Relaxed point defects in RhAl8Cu9 (R-3m)

Each is one defect in a periodic cell, named by the atoms that it adds and removes. Nearby atoms may have rearranged, and its site needn't be the most stable one. Unless it was free, the lattice is the bulk crystal's, which may come from another functional.

One Cu vacancy (Al32Cu35Rh4), relaxed in r2SCAN:
71
Lattice="8.1859 0 0 -12.2789 7.0892 0 -20.4648 11.8154 16.9147" pbc="T T T"
Rh 4.093 0.004 0.003
Rh -6.136 3.542 0.003
Rh -2.05 3.542 0.003
Al -4.093 2.363 0.907
Al 0 2.358 0.88
Al -10.237 5.91 0.88
Al -6.135 5.91 0.88
Al -6.139 3.544 2.472
Al -2.047 3.544 2.472
Al -12.279 7.089 2.475
Al -8.186 7.09 2.472
Cu -10.228 5.905 3.465
Cu -6.144 5.905 3.465
Cu -16.372 9.452 3.508
Cu -12.279 9.457 3.465
Al -8.186 4.726 4.334
Al -4.093 4.743 4.267
Al -14.311 8.262 4.267
Al -10.247 8.262 4.267
Cu -6.114 3.53 4.972
Cu -2.072 3.53 4.972
Cu -8.186 7.119 4.972
Cu -12.279 7.089 5.056
Cu -10.197 5.887 5.957
Cu -6.175 5.887 5.957
Cu -16.372 9.452 6.04
Cu -12.279 9.494 5.957
Cu -4.093 4.765 6.822
Cu -14.291 8.251 6.822
Cu -10.266 8.251 6.822
Cu -20.465 11.815 6.924
Al -8.186 7.123 7.51
Al -18.389 10.617 7.51
Al -14.355 10.617 7.51
Al -12.279 7.089 7.609
Cu -10.207 5.893 8.427
Cu -6.165 5.893 8.427
Cu -12.279 9.482 8.427
Cu -16.372 9.452 8.539
Al -20.465 11.815 9.442
Al -14.184 8.189 9.459
Al -10.374 8.189 9.459
Al -16.372 11.979 9.459
Cu -8.186 7.127 10.088
Cu -18.386 10.615 10.088
Cu -14.358 10.615 10.088
Cu -12.279 9.414 10.903
Cu -22.544 13.016 10.903
Cu -18.385 13.016 10.903
Cu -16.372 9.452 10.975
Cu -20.465 11.815 11.925
Cu -16.372 11.782 11.951
Cu -26.633 15.377 11.951
Cu -22.482 15.377 11.951
Al -24.558 14.178 12.286
Al -18.428 10.639 12.659
Al -14.316 10.639 12.659
Al -20.465 14.167 12.659
Cu -12.279 9.411 13.406
Cu -16.372 9.452 13.441
Cu -22.547 13.017 13.406
Cu -18.383 13.017 13.406
Al -20.465 11.815 14.421
Al -16.372 11.828 14.447
Al -26.593 15.354 14.447
Al -22.523 15.354 14.447
Al -22.512 12.998 16.011
Al -18.417 12.998 16.011
Al -28.651 16.542 16.018
Al -24.558 16.54 16.011
Rh -20.465 11.815 16.894
